Relaxed surfaces of Er4MgMn (F-43m)

Miller indices refer to the conventional cell with roughly a = 13.6 Å. A slab's termination, or an adsorbate's site, needn't be the most stable one. Unless it was free, the lattice is the bulk crystal's, which may come from another functional.

A (111) slab (32 Er, 8 Mg and 8 Mn atoms, net moment 18 μB), relaxed in r2SCAN with the first 20 atoms held:
48
Lattice="9.6952 0 0 -4.8476 8.3963 0 0 0 29.4666" pbc="T T F"
Er 0 3.518 11.906
Er -1.801 6.637 11.906
Er 1.801 6.637 11.906
Mg 1.553 0.897 13.76
Mg 8.142 0.897 13.76
Mg 4.848 6.603 13.76
Er 4.848 0.684 13.91
Er 3.016 3.856 13.91
Er 6.679 3.856 13.91
Mn 0 5.598 13.855
Er 0 3.287 15.556
Er -2.001 6.753 15.556
Er 2.001 6.753 15.556
Mg 0 0 16.296
Er 3.047 1.759 16.881
Er 6.649 1.759 16.881
Er 4.848 4.878 16.881
Mn -2.055 4.411 17.212
Mn 2.055 4.411 17.212
Mn 0 7.971 17.212
Er 1.777 1.026 7.726
Er 7.918 1.026 7.726
Er 4.848 6.344 7.726
Mg 4.848 2.799 8.271
Er -1.842 4.534 9.017
Er 1.842 4.534 9.017
Er 0 7.725 9.017
Mn 0 2.362 9.435
Mn -2.802 7.215 9.435
Mn 2.802 7.215 9.435
Er 3 1.732 10.825
Er 6.695 1.732 10.825
Er 4.848 4.932 10.825
Er 0 0 10.936
Er 0 2.133 18.786
Er 0 5.598 18.823
Er -3 7.33 18.786
Er 3 7.33 18.786
Er 4.848 0.74 19.849
Er 3.065 3.828 19.849
Er 6.63 3.828 19.849
Er 1.786 1.031 21.582
Er 7.909 1.031 21.582
Mg 0 3.812 21.614
Er 4.848 6.334 21.582
Mg -1.547 6.49 21.614
Mg 1.547 6.49 21.614
Mn 4.848 2.799 22.009

A (111) slab (32 Er, 8 Mg and 8 Mn atoms, net moment 16 μB), relaxed in r2SCAN with the first 17 atoms held:
48
Lattice="9.6952 0 0 -4.8476 8.3963 0 0 0 29.2587" pbc="T T F"
Er 0 2.115 12.715
Er 0 5.598 12.703
Er -3.016 7.339 12.715
Er 3.016 7.339 12.715
Er 4.848 0.719 13.703
Er 3.047 3.839 13.703
Er 6.649 3.839 13.703
Mg 0 3.804 15.556
Mg -1.553 6.494 15.556
Mg 1.553 6.494 15.556
Er 1.832 1.058 15.707
Er 7.863 1.058 15.707
Mn 4.848 2.799 15.652
Er 4.848 6.281 15.707
Er 4.848 0.489 17.352
Er 2.847 3.954 17.352
Er 6.848 3.954 17.352
Mn 0 5.598 7.399
Mg 1.543 0.891 7.62
Mg 8.152 0.891 7.62
Mg 4.848 6.614 7.62
Er 4.848 0.693 8.032
Er 3.024 3.852 8.032
Er 6.671 3.852 8.032
Er 0 3.312 9.406
Er -1.979 6.74 9.406
Er 1.979 6.74 9.406
Mg 0 0 10.174
Er 3.033 1.751 10.762
Er 6.662 1.751 10.762
Er 4.848 4.894 10.762
Mn -2.052 4.413 11.033
Mn 2.052 4.413 11.033
Mn 0 7.966 11.033
Mg 0 5.598 18.177
Er 0 2.057 18.731
Er -3.066 7.368 18.731
Er 3.066 7.368 18.731
Mn 3.27 1.888 19.449
Mn 6.425 1.888 19.449
Mn 4.848 4.62 19.449
Er -1.961 4.465 20.61
Er 1.961 4.465 20.61
Er 0 7.862 20.61
Er 1.732 1 21.546
Er 7.963 1 21.546
Er 4.848 6.396 21.546
Er 4.848 2.799 21.769

A (100) slab (32 Er, 8 Mg and 8 Mn atoms, net moment 15.4 μB), relaxed in r2SCAN with the first 19 atoms held:
48
Lattice="9.6952 0 0 0 9.6952 0 0 0 28.115" pbc="T T F"
Er 3.016 3.016 12.166
Er 6.679 3.016 12.166
Er 3.016 6.679 12.166
Er 6.679 6.679 12.166
Er 4.848 0 13.047
Mn 2.055 0 13.619
Mn 7.64 0 13.619
Er 0 2.001 13.581
Er 0 7.694 13.581
Mg 1.553 4.848 14.496
Mg 8.142 4.848 14.496
Er 4.848 4.848 14.757
Er 3.047 1.801 15.594
Er 6.649 1.801 15.594
Er 3.047 7.894 15.594
Er 6.649 7.894 15.594
Er 0 0 16.431
Mg 0 3.294 16.692
Mg 0 6.401 16.692
Mg 3.293 0 7.701
Mg 6.402 0 7.701
Er 0 0 8.286
Er 1.857 3.032 8.898
Er 7.838 3.032 8.898
Er 1.857 6.663 8.898
Er 7.838 6.663 8.898
Er 4.848 4.848 9.746
Mg 4.848 1.617 9.789
Mg 4.848 8.078 9.789
Mn 0 1.966 10.628
Mn 0 7.729 10.628
Er 2.095 0 10.752
Er 7.6 0 10.752
Er 0 4.848 11.305
Er 2.797 4.848 17.418
Er 6.898 4.848 17.418
Er 4.848 0 18.168
Mn 4.848 2.924 18.179
Mn 4.848 6.772 18.179
Er 1.955 1.912 18.974
Er 7.741 1.912 18.974
Er 1.955 7.783 18.974
Er 7.741 7.783 18.974
Er 0 4.848 19.786
Mn 3.464 4.848 20.09
Mn 6.231 4.848 20.09
Er 4.848 2.273 20.861
Er 4.848 7.422 20.861

A (110) slab (48 Er, 12 Mg and 12 Mn atoms, net moment 25.2 μB), relaxed in r2SCAN with the first 24 atoms held:
72
Lattice="9.6952 0 0 0 13.711 0 0 0 28.2695" pbc="T T F"
Mg 4.848 2.329 12.488
Er 3.047 10.283 12.735
Er 6.649 10.283 12.735
Er 1.832 6.856 12.766
Er 7.863 6.856 12.766
Er 0 12.296 12.935
Mn 0 1.453 12.99
Mn 4.848 8.309 13.726
Er 4.848 5.441 13.781
Er 3.016 0 13.95
Er 6.679 0 13.95
Er 1.801 3.428 13.981
Er 7.894 3.428 13.981
Mg 0 9.185 14.229
Er 0 0.881 15.782
Er 4.848 2.591 15.782
Mn 2.792 5.402 15.782
Mn 6.903 5.402 15.782
Er 0 5.975 15.782
Er 2.847 8.27 15.782
Er 6.848 8.27 15.782
Er 4.848 11.12 15.782
Mg 1.553 11.382 15.782
Mg 8.142 11.382 15.782
Mg 0 9.347 7.692
Er 1.782 3.526 8.097
Er 7.913 3.526 8.097
Mn 4.848 8.115 8.052
Er 4.848 5.265 8.204
Er 2.898 13.628 8.189
Er 6.797 13.628 8.189
Mn 0 1.367 8.602
Er 1.855 6.905 9.155
Er 7.84 6.905 9.155
Er 0 12.241 9.186
Mg 4.848 2.265 9.319
Er 3.017 10.258 9.265
Er 6.679 10.258 9.265
Er 4.848 7.699 10.847
Er 1.934 1.504 10.89
Er 7.761 1.504 10.89
Mg 3.283 4.532 10.93
Mg 6.412 4.532 10.93
Er 0 9.355 10.942
Mn 2.113 12.35 10.924
Mn 7.582 12.35 10.924
Er 4.848 12.856 10.936
Er 0 4.357 10.968
Mg 0 9.184 17.322
Er 1.839 3.336 17.591
Er 7.856 3.336 17.591
Er 3.078 13.684 17.57
Er 6.617 13.684 17.57
Er 4.848 5.316 17.898
Mn 4.848 8.161 17.855
Er 1.926 6.796 18.642
Er 7.769 6.796 18.642
Mn 0 1.569 18.726
Er 3.035 10.26 18.713
Er 6.66 10.26 18.713
Er 0 12.379 18.687
Mg 4.848 2.141 19.225
Er 0 4.15 20.297
Er 4.848 7.828 20.536
Er 0 9.288 20.477
Er 4.848 12.625 20.473
Er 1.942 1.133 20.593
Er 7.753 1.133 20.593
Mg 3.276 4.465 20.639
Mg 6.419 4.465 20.639
Mn 1.793 11.771 20.953
Mn 7.902 11.771 20.953

A (331) slab (64 Er, 16 Mg and 16 Mn atoms, net moment 32.5 μB), relaxed in r2SCAN with the first 39 atoms held:
96
Lattice="9.6952 0 0 4.8476 21.1301 0 0 0 27.9839" pbc="T T F"
Mg 3.294 4.405 11.915
Mg 6.401 4.405 11.915
Er 9.695 4.151 11.975
Er 7.894 17.381 11.987
Er 11.496 17.381 11.987
Er 9.695 12.427 12.08
Er 3.047 10.422 12.347
Er 6.649 10.422 12.347
Er 2.001 1.377 12.629
Er 7.694 1.377 12.629
Er 6.679 14.037 12.743
Er 12.711 14.037 12.743
Er 1.832 7.093 13.164
Er 7.863 7.093 13.164
Er 9.695 20.273 13.156
Mn 6.903 19.715 13.287
Mn 12.487 19.715 13.287
Mn 4.848 8.728 13.765
Mg 4.848 2.624 13.931
Er 4.848 16.979 13.932
Mg 9.695 9.696 14.053
Er 9.695 15.315 14.324
Er 4.848 5.949 14.476
Mn 9.695 1.886 14.621
Er 1.801 4.035 15.133
Er 7.894 4.035 15.133
Er 4.848 11.936 15.121
Mg 8.142 12.19 15.061
Mg 11.248 12.19 15.061
Er 4.848 20.212 15.225
Er 7.894 18.207 15.493
Er 11.496 18.207 15.493
Er 2.847 9.162 15.775
Er 6.848 9.162 15.775
Er 3.016 0.692 15.889
Er 6.679 0.692 15.889
Er 9.695 6.928 16.301
Er 6.679 14.878 16.309
Er 12.711 14.878 16.309
Mg 9.695 8.432 7.695
Er 4.848 20.648 8.244
Mn 4.848 7.281 8.361
Er 9.695 11.772 8.391
Mg 6.427 17.715 8.847
Mg 12.964 17.715 8.847
Er 3.025 9.612 8.98
Er 6.67 9.612 8.98
Er 4.848 4.498 9.081
Er 9.695 17.438 9.133
Er 1.776 2.712 9.375
Er 7.919 2.712 9.375
Er 7.788 14.623 9.421
Er 11.602 14.623 9.421
Er 1.859 6.331 9.647
Er 7.837 6.331 9.647
Er 4.848 12.469 10.119
Er 7.748 20.448 10.204
Er 11.642 20.448 10.204
Mn 7.656 11.916 10.295
Mn 11.734 11.916 10.295
Mn 9.695 0.93 10.533
Er 9.695 9.239 10.718
Mg 4.848 15.861 10.713
Mg 4.848 1.874 10.889
Er 4.848 7.463 11.133
Er 4.848 19.265 11.315
Mn 9.695 15.271 11.4
Mn 2.754 6.401 16.517
Mn 6.941 6.401 16.517
Mn 9.695 16.649 16.961
Er 4.848 3.563 17.075
Mg 9.695 10.379 17.07
Mg 4.848 17.426 17.323
Er 9.695 1.901 17.449
Er 9.695 13.834 17.519
Mn 4.848 9.541 17.997
Er 9.695 19.706 18.033
Er 3.008 11.854 18.174
Er 6.687 11.854 18.174
Mg 6.372 19.945 18.245
Mg 13.018 19.945 18.245
Er 4.848 6.665 18.28
Er 1.798 4.683 18.602
Er 7.897 4.683 18.602
Er 7.839 8.321 18.858
Er 11.551 8.321 18.858
Er 7.761 16.872 18.92
Er 11.629 16.872 18.92
Er 3.056 1.488 19.237
Er 6.64 1.488 19.237
Er 4.848 14.615 19.275
Mn 7.995 13.991 19.773
Mn 11.395 13.991 19.773
Er 9.695 11.517 20.017
Mn 9.695 2.642 20.173
Mg 4.848 4.063 20.265
